Relaxed structures from a DFT study of Hf(MeCp)2Me(OMe) adsorbed on amorphous SiO2 with 4.1 Si-CH3 per nm²

They can include metastable forms and reference structures, such as a clean host or a free molecule. Learned potentials proposed many of the starting structures, and made any amorphous part.

A slab (C20H44HfO55Si29), relaxed in r2SCAN+rVV10 with the first 34 atoms held:
149
Lattice="12.0481 0 0 -0.1842 12.0409 0 0 0 35" pbc="T T F"
H 6.495 8.504 5
H 1.397 2.37 5.221
H 5.891 4.253 5.189
H 11.44 11.547 5.236
O 0.269 11.591 5.618
O 0.771 2.226 5.933
O 8.161 3.645 6.092
H 10.633 4.226 6.212
Si 6.606 3.958 6.436
Si 6.571 8.685 6.449
Si 0.771 0.764 6.654
O 7.192 10.182 6.744
H 2.94 4.14 6.884
Si 9.444 3.98 7.027
O 5.941 2.668 7.147
O 7.549 7.546 7.092
O 5.076 8.57 7.086
O 2.237 0.405 7.21
O 6.488 5.182 7.481
O 9.145 0.083 7.704
O 11.695 0.874 7.784
O 9.067 5.368 7.81
O 3.884 10.753 7.875
O 9.703 2.679 7.951
Si 7.654 6.183 7.968
Si 7.948 10.878 8
Si 3.326 0.06 8.346
Si 10.2 1.178 8.301
Si 4.285 9.267 8.312
O 8.806 9.659 8.647
O 2.967 8.441 8.835
O 6.863 11.426 9.101
O 5.329 9.28 9.562
O 2.308 11.819 9.685
Si 2.993 4.301 8.334
O 2.975 5.894 8.481
O 4.467 1.166 8.658
Si 5.354 2.519 8.665
O 4.365 3.746 8.985
O 1.778 3.611 9.163
O 7.327 6.456 9.525
Si 2.847 7.03 9.593
O 6.511 2.621 9.812
O 10.33 1.086 9.902
Si 9.227 9.486 10.204
O 1.418 6.827 10.337
O 10.705 10.047 10.45
O 11.706 3.268 10.581
O 4.149 7.022 10.575
Si 1.278 3.332 10.681
O 9.044 7.974 10.711
Si 7.104 11.45 10.711
O 9.009 3.139 10.827
Si 10.435 2.333 10.935
Si 4.98 8.393 10.912
Si 7.563 2.404 11.027
Si 7.705 7.089 10.959
Si 2.03 0.314 11.136
O 7.916 0.837 11.07
O 8.207 10.356 11.093
O 1.971 1.95 11.22
O 0.348 11.844 11.373
O 6.423 7.958 11.512
O 1.66 4.597 11.661
O 5.884 11.206 11.742
Si 1.171 6.158 11.8
O 3.959 9.241 11.838
Si 11.453 10.606 11.768
O 8.069 5.989 12.061
O 0.313 9.35 12.228
O 2.806 11.662 12.252
O 10.732 1.777 12.409
O 11.723 6.2 12.434
O 7.028 2.716 12.534
O 1.959 7.196 12.795
Si 3.385 10.296 12.93
O 10.408 11.206 12.874
H 10.368 4.287 13.202
H 8.859 3.47 13.289
Si 1.165 8.536 13.341
Si 6.004 11.169 13.401
Si 10.312 0.666 13.512
Si 8.57 5.86 13.617
H 7.147 9.067 13.689
H 8.334 10.358 13.721
C 9.437 4.24 13.766
O 6.204 0.652 13.926
O 8.749 0.984 13.854
Si 7.329 1.805 13.892
O 2.271 9.576 13.868
O 4.579 10.624 13.941
H 2.326 4.012 14.049
Si 11.329 6.625 14.003
O 9.74 6.964 13.984
C 7.333 10.082 14.042
H 3.668 2.884 14.283
O 0.083 8.005 14.412
H 6.317 5.43 14.452
H 6.697 7.147 14.539
H 3.903 4.621 14.58
C 3.191 3.789 14.682
C 7.104 6.147 14.699
H 0.345 0.707 14.791
H 9.669 3.952 14.789
H 11.938 4.339 14.808
C 11.335 0.841 15.028
H 7.296 10.077 15.134
C 11.922 5.353 15.202
H 2.625 0.99 15.438
H 11.214 1.827 15.482
C 7.064 2.736 15.457
H 6.008 3.016 15.514
H 0.895 5.6 15.498
H 7.666 3.625 15.612
H 3.171 6.584 15.636
H 11.065 0.086 15.769
H 4.342 0.807 15.796
H 7.346 6.054 15.759
O 2.793 3.608 16.001
H 11.323 5.351 16.115
C 3.338 0.581 16.156
H 3.046 11.534 16.151
H 7.256 2.042 16.28
H 5.368 5.086 16.476
C 3.13 6.99 16.649
H 3.65 7.953 16.63
H 2.087 7.192 16.894
C 4.866 5.217 17.421
C 3.1 1.126 17.522
H 0.889 1.256 17.639
C 3.758 6.068 17.644
Hf 2.963 3.651 17.929
H 0.136 3.755 18.039
H 0.726 5.42 18.016
C 1.848 1.379 18.121
H 5.159 1.401 18.311
C 0.902 4.428 18.44
C 4.093 1.485 18.467
C 5.176 4.545 18.626
H 5.977 3.836 18.77
C 3.386 5.915 19.001
C 2.062 1.836 19.449
H 0.725 4.508 19.517
H 2.565 6.422 19.484
C 4.258 4.985 19.611
C 3.449 1.888 19.67
H 1.293 2.109 20.154
H 3.94 2.195 20.58
H 4.228 4.672 20.643

A slab (C20H44HfO55Si29), relaxed in r2SCAN+rVV10 with the first 34 atoms held:
149
Lattice="12.0481 0 0 -0.1842 12.0409 0 0 0 35" pbc="T T F"
H 6.495 8.504 5
H 1.397 2.37 5.221
H 5.891 4.253 5.189
H 11.44 11.547 5.236
O 0.269 11.591 5.618
O 0.771 2.226 5.933
O 8.161 3.645 6.092
H 10.633 4.226 6.212
Si 6.606 3.958 6.436
Si 6.571 8.685 6.449
Si 0.771 0.764 6.654
O 7.192 10.182 6.744
H 2.94 4.14 6.884
Si 9.444 3.98 7.027
O 5.941 2.668 7.147
O 7.549 7.546 7.092
O 5.076 8.57 7.086
O 2.237 0.405 7.21
O 6.488 5.182 7.481
O 9.145 0.083 7.704
O 11.695 0.874 7.784
O 9.067 5.368 7.81
O 3.884 10.753 7.875
O 9.703 2.679 7.951
Si 7.654 6.183 7.968
Si 7.948 10.878 8
Si 3.326 0.06 8.346
Si 10.2 1.178 8.301
Si 4.285 9.267 8.312
O 8.806 9.659 8.647
O 2.967 8.441 8.835
O 6.863 11.426 9.101
O 5.329 9.28 9.562
O 2.308 11.819 9.685
Si 2.993 4.305 8.335
O 2.984 5.899 8.476
O 4.468 1.166 8.66
Si 5.354 2.521 8.664
O 4.363 3.746 8.984
O 1.777 3.627 9.172
O 7.334 6.454 9.528
Si 2.85 7.029 9.593
O 6.516 2.635 9.803
O 10.338 1.092 9.901
Si 9.226 9.49 10.204
O 1.425 6.813 10.342
O 10.707 10.047 10.443
O 11.712 3.273 10.592
O 4.151 7.024 10.577
Si 1.283 3.337 10.69
O 9.048 7.978 10.714
Si 7.108 11.462 10.71
O 9.018 3.147 10.83
Si 10.441 2.335 10.94
Si 4.988 8.39 10.911
O 7.927 0.849 11.04
Si 7.569 2.414 11.017
Si 7.713 7.088 10.962
Si 2.03 0.318 11.133
O 8.204 10.36 11.094
O 1.979 1.953 11.218
O 0.346 11.852 11.363
O 6.429 7.956 11.512
O 1.669 4.591 11.685
Si 1.182 6.152 11.812
O 3.98 9.245 11.845
Si 11.461 10.608 11.757
O 5.891 11.24 11.752
O 8.08 5.997 12.073
O 0.336 9.357 12.206
O 2.806 11.663 12.245
O 10.738 1.771 12.412
O 7.022 2.721 12.52
O 11.736 6.193 12.454
O 1.966 7.202 12.797
Si 3.39 10.301 12.922
O 10.417 11.193 12.867
H 10.387 4.305 13.232
H 8.887 3.471 13.292
Si 1.173 8.546 13.331
Si 6 11.207 13.412
Si 10.295 0.65 13.5
Si 8.574 5.866 13.632
H 7.107 9.095 13.694
H 8.319 10.362 13.741
O 8.716 0.94 13.773
C 9.447 4.247 13.782
Si 7.336 1.818 13.88
O 2.282 9.579 13.865
O 4.57 10.656 13.943
O 6.181 0.688 13.95
Si 11.342 6.638 14.014
O 9.753 6.96 14.006
H 2.415 2.993 14.081
C 7.313 10.103 14.057
H 3.991 2.256 14.339
O 0.086 8.027 14.402
H 6.269 5.559 14.452
H 6.79 7.236 14.578
C 7.112 6.201 14.715
C 3.169 2.768 14.842
H 9.662 3.957 14.809
H 0.263 0.728 14.897
H 11.958 4.365 14.877
C 11.236 0.834 15.058
H 7.268 10.091 15.15
H 3.534 3.72 15.229
C -0.079 5.393 15.236
H 7.409 3.836 15.345
H 3.031 11.924 15.271
C 7.229 2.773 15.446
H 11.062 1.81 15.515
H 0.956 5.656 15.472
H 10.941 0.07 15.78
H 7.34 6.068 15.774
C 2.584 1.909 15.916
H 6.243 2.637 15.896
C 2.67 0.497 15.969
H 7.962 2.377 16.153
H 11.405 5.434 16.171
H 6.516 0.304 16.544
H 4.411 10.49 16.656
H 5.314 4.7 16.838
C 1.809 2.321 17.026
C 1.913 0.038 17.081
H 1.585 3.344 17.294
H 3.637 4.597 17.415
H 1.592 11.048 17.371
C 5.809 12.036 17.437
C 4.793 11.051 17.496
C 4.672 4.302 17.634
C 1.386 1.168 17.736
O 4.815 2.921 17.738
Hf 3.886 1.231 18.012
H 7.141 2.417 18.527
H 0.786 1.163 18.631
H 4.963 4.783 18.575
C 6.215 0.498 18.747
C 4.354 10.965 18.833
H 8.239 1.131 19.049
C 7.223 1.523 19.147
H 3.571 10.323 19.21
C 5.115 11.883 19.599
C 3.121 1.822 20.047
H 2.43 2.668 19.967
H 7.081 1.822 20.186
H 2.601 1.032 20.599
H 5.2 0.016 20.659
H 3.961 2.148 20.671

A slab (C20H44HfO55Si29), relaxed in r2SCAN+rVV10 with the first 34 atoms held:
149
Lattice="12.0481 0 0 -0.1842 12.0409 0 0 0 35" pbc="T T F"
H 6.495 8.504 5
H 1.397 2.37 5.221
H 5.891 4.253 5.189
H 11.44 11.547 5.236
O 0.269 11.591 5.618
O 0.771 2.226 5.933
O 8.161 3.645 6.092
H 10.633 4.226 6.212
Si 6.606 3.958 6.436
Si 6.571 8.685 6.449
Si 0.771 0.764 6.654
O 7.192 10.182 6.744
H 2.94 4.14 6.884
Si 9.444 3.98 7.027
O 5.941 2.668 7.147
O 7.549 7.546 7.092
O 5.076 8.57 7.086
O 2.237 0.405 7.21
O 6.488 5.182 7.481
O 9.145 0.083 7.704
O 11.695 0.874 7.784
O 9.067 5.368 7.81
O 3.884 10.753 7.875
O 9.703 2.679 7.951
Si 7.654 6.183 7.968
Si 7.948 10.878 8
Si 3.326 0.06 8.346
Si 10.2 1.178 8.301
Si 4.285 9.267 8.312
O 8.806 9.659 8.647
O 2.967 8.441 8.835
O 6.863 11.426 9.101
O 5.329 9.28 9.562
O 2.308 11.819 9.685
Si 2.991 4.304 8.335
O 2.976 5.898 8.476
O 4.467 1.167 8.659
Si 5.353 2.522 8.664
O 4.362 3.748 8.983
O 1.776 3.623 9.173
O 7.334 6.454 9.528
Si 2.847 7.029 9.593
O 6.513 2.636 9.806
O 10.335 1.091 9.902
Si 9.226 9.489 10.204
O 1.424 6.814 10.346
O 10.707 10.045 10.443
O 11.71 3.272 10.593
O 4.152 7.02 10.572
Si 1.281 3.335 10.691
O 9.046 7.978 10.715
Si 7.107 11.46 10.71
O 9.014 3.146 10.831
Si 10.437 2.335 10.94
Si 4.987 8.388 10.909
O 7.92 0.848 11.044
Si 7.565 2.414 11.02
Si 7.712 7.087 10.963
Si 2.029 0.316 11.134
O 8.207 10.361 11.094
O 1.977 1.951 11.221
O 0.346 11.848 11.365
O 6.427 7.955 11.512
O 1.667 4.59 11.685
O 5.889 11.229 11.748
Si 1.179 6.15 11.813
O 3.972 9.238 11.839
Si 11.459 10.605 11.759
O 8.077 5.994 12.074
O 0.33 9.352 12.209
O 2.807 11.659 12.244
O 10.732 1.77 12.411
O 7.019 2.721 12.524
O 11.732 6.189 12.457
O 1.963 7.199 12.801
Si 3.387 10.294 12.918
O 10.415 11.192 12.867
H 10.382 4.298 13.241
H 8.88 3.465 13.298
Si 1.168 8.542 13.333
Si 5.998 11.197 13.408
Si 10.29 0.649 13.499
Si 8.568 5.861 13.634
H 7.108 9.088 13.696
H 8.319 10.357 13.739
O 8.71 0.935 13.772
C 9.44 4.242 13.788
O 6.173 0.68 13.941
Si 7.328 1.81 13.88
O 2.278 9.577 13.864
O 4.57 10.642 13.937
Si 11.336 6.634 14.017
O 9.746 6.956 14.007
C 7.313 10.098 14.056
H 2.444 3.105 14.157
O 0.081 8.023 14.405
H 4.046 2.45 14.464
H 6.27 5.529 14.459
H 6.765 7.215 14.57
C 7.103 6.187 14.715
H 9.653 3.953 14.816
H 0.255 0.756 14.895
C 3.169 2.886 14.948
H 11.958 4.363 14.877
C 11.226 0.842 15.057
H 7.268 10.088 15.148
C 11.958 5.389 15.242
H 3.063 12.022 15.156
H 3.456 3.837 15.399
H 7.409 3.812 15.373
H 11.036 1.815 15.516
C 7.216 2.75 15.456
H 0.938 5.658 15.493
H 10.945 0.072 15.778
H 7.333 6.066 15.775
C 2.681 0.531 15.891
C 2.581 1.943 15.946
H 6.226 2.615 15.899
H 7.939 2.334 16.164
H 11.379 5.421 16.169
H 6.466 0.206 16.483
H 4.332 10.418 16.512
H 5.336 4.595 16.993
C 1.728 12.022 16.953
C 1.792 2.261 17.075
H 1.597 10.97 17.159
H 1.557 3.258 17.419
C 4.727 10.928 17.377
C 5.759 11.899 17.362
H 3.684 4.512 17.643
C 1.37 1.052 17.688
O 4.823 2.789 17.831
C 4.718 4.177 17.799
Hf 3.866 1.101 17.999
H 0.758 0.974 18.573
H 7.143 2.198 18.552
C 6.178 0.292 18.694
H 5.068 4.604 18.747
C 4.291 10.785 18.71
H 8.214 0.871 19.028
C 7.205 1.28 19.138
H 3.497 10.141 19.057
C 5.07 11.652 19.517
H 2.386 2.419 20.024
C 3.078 1.57 20.058
H 7.065 1.542 20.187
H 2.552 0.746 20.551
H 4.974 11.777 20.584
H 3.91 1.855 20.71

A slab (C20H44HfO55Si29), relaxed in r2SCAN+rVV10 with the first 34 atoms held:
149
Lattice="12.0481 0 0 -0.1842 12.0409 0 0 0 35" pbc="T T F"
H 6.495 8.504 5
H 1.397 2.37 5.221
H 5.891 4.253 5.189
H 11.44 11.547 5.236
O 0.269 11.591 5.618
O 0.771 2.226 5.933
O 8.161 3.645 6.092
H 10.633 4.226 6.212
Si 6.606 3.958 6.436
Si 6.571 8.685 6.449
Si 0.771 0.764 6.654
O 7.192 10.182 6.744
H 2.94 4.14 6.884
Si 9.444 3.98 7.027
O 5.941 2.668 7.147
O 7.549 7.546 7.092
O 5.076 8.57 7.086
O 2.237 0.405 7.21
O 6.488 5.182 7.481
O 9.145 0.083 7.704
O 11.695 0.874 7.784
O 9.067 5.368 7.81
O 3.884 10.753 7.875
O 9.703 2.679 7.951
Si 7.654 6.183 7.968
Si 7.948 10.878 8
Si 3.326 0.06 8.346
Si 10.2 1.178 8.301
Si 4.285 9.267 8.312
O 8.806 9.659 8.647
O 2.967 8.441 8.835
O 6.863 11.426 9.101
O 5.329 9.28 9.562
O 2.308 11.819 9.685
Si 2.991 4.305 8.335
O 2.981 5.899 8.477
O 4.468 1.166 8.659
Si 5.353 2.521 8.664
O 4.362 3.746 8.983
O 1.777 3.627 9.174
O 7.333 6.455 9.528
Si 2.849 7.03 9.594
O 6.514 2.636 9.805
O 10.333 1.087 9.901
Si 9.227 9.488 10.204
O 1.425 6.816 10.344
O 10.709 10.042 10.44
O 11.711 3.268 10.591
O 4.151 7.025 10.576
Si 1.282 3.336 10.692
O 9.045 7.977 10.717
Si 7.107 11.458 10.71
O 9.017 3.144 10.825
Si 10.439 2.331 10.937
Si 4.986 8.392 10.913
O 7.915 0.848 11.05
Si 7.567 2.416 11.018
Si 7.71 7.087 10.964
Si 2.029 0.317 11.133
O 8.21 10.363 11.093
O 1.98 1.952 11.22
O 0.343 11.853 11.359
O 6.428 7.957 11.513
O 1.661 4.592 11.686
O 5.889 11.222 11.747
Si 1.176 6.154 11.812
O 3.975 9.241 11.848
Si 11.461 10.607 11.753
O 8.072 5.991 12.072
O 0.34 9.359 12.202
O 2.802 11.658 12.246
O 10.732 1.764 12.408
O 11.727 6.2 12.448
O 7.028 2.73 12.523
O 1.959 7.2 12.803
Si 3.385 10.298 12.927
O 10.413 11.188 12.862
H 10.4 4.308 13.179
H 8.92 3.441 13.286
Si 1.167 8.547 13.332
Si 5.997 11.196 13.406
Si 10.293 0.645 13.498
Si 8.574 5.839 13.626
H 7.088 9.081 13.747
H 8.313 10.338 13.717
O 8.715 0.94 13.78
C 9.476 4.234 13.753
O 6.176 0.683 13.93
Si 7.332 1.812 13.874
O 2.277 9.576 13.871
O 4.568 10.651 13.945
Si 11.332 6.64 14.01
O 9.739 6.947 14.008
C 7.312 10.101 14.063
H 2.45 3.45 14.252
H 3.992 2.614 14.376
O 0.068 8.033 14.396
H 6.31 5.412 14.491
H 6.722 7.123 14.571
C 7.112 6.114 14.723
H 9.729 3.951 14.773
H 0.267 0.746 14.876
H 11.976 4.372 14.867
C 11.24 0.829 15.049
C 3.195 3.077 14.961
H 3.362 0.156 15.151
C -0.079 5.398 15.231
H 7.291 10.131 15.156
H 11.056 1.798 15.516
C 7.184 2.737 15.454
H 7.693 3.692 15.501
H 3.607 3.935 15.498
H 0.949 5.674 15.478
H 6.129 2.896 15.689
H 10.966 0.054 15.766
H 7.366 6.016 15.781
C 2.746 0.686 15.861
C 2.584 2.093 15.905
H 7.593 2.101 16.244
H 11.395 5.426 16.16
H 6.171 0.218 16.346
C 1.963 0.109 16.898
H 4.107 10.457 16.909
C 1.745 2.382 17.004
H 1.68 11.096 17.106
H 1.478 3.372 17.346
C 5.606 12.038 17.331
H 5.649 4.854 17.452
C 1.355 1.16 17.61
C 4.61 11.082 17.631
O 4.655 3.092 17.789
Hf 3.837 1.345 18.011
C 5.584 4.045 18.19
H 6.588 3.615 18.306
H 0.715 1.059 18.473
C 6.183 0.608 18.553
H 6.932 1.378 18.667
C 4.354 11.142 19.016
H 5.292 4.485 19.15
C 5.418 0.054 19.6
H 3.628 10.553 19.559
H 2.223 2.63 19.929
C 2.972 1.838 20.029
H 2.499 1.009 20.565
H 3.766 2.227 20.676
C 5.589 0.31 21.059
H 5.987 1.308 21.248
H 6.107 11.629 21.484
H 4.647 0.214 21.596

The free adsorbate (C14H20HfO), relaxed in r2SCAN+rVV10:
36
C14H20HfO
Hf -0.207 -0.267 0.222
C -1.409 -0.955 -1.85
C -1.541 0.455 -1.834
C -0.972 1.399 -2.841
C -2.322 0.788 -0.706
C -2.708 -0.41 -0.051
C -2.155 -1.489 -0.764
H -0.872 -1.523 -2.595
H -1.06 2.432 -2.509
H -1.506 1.309 -3.79
H 0.082 1.197 -3.036
H -2.569 1.791 -0.389
H -3.304 -0.476 0.845
H -2.257 -2.535 -0.519
C 1.901 -1.503 -0.335
C 2.114 -0.987 0.969
C 3.115 0.05 1.355
C 1.199 -1.638 1.826
C 0.446 -2.568 1.068
C 0.888 -2.491 -0.268
H 2.431 -1.193 -1.224
H 4.091 -0.404 1.546
H 2.809 0.575 2.26
H 3.233 0.789 0.563
H 1.093 -1.453 2.884
H -0.336 -3.209 1.448
H 0.509 -3.068 -1.097
C -0.977 0.338 2.254
H -0.143 0.682 2.874
H -1.684 1.17 2.169
H -1.483 -0.457 2.811
C 0.714 2.772 -0.266
O 0.743 1.393 -0.087
H -0.312 3.16 -0.319
H 1.235 3.057 -1.188
H 1.216 3.27 0.571
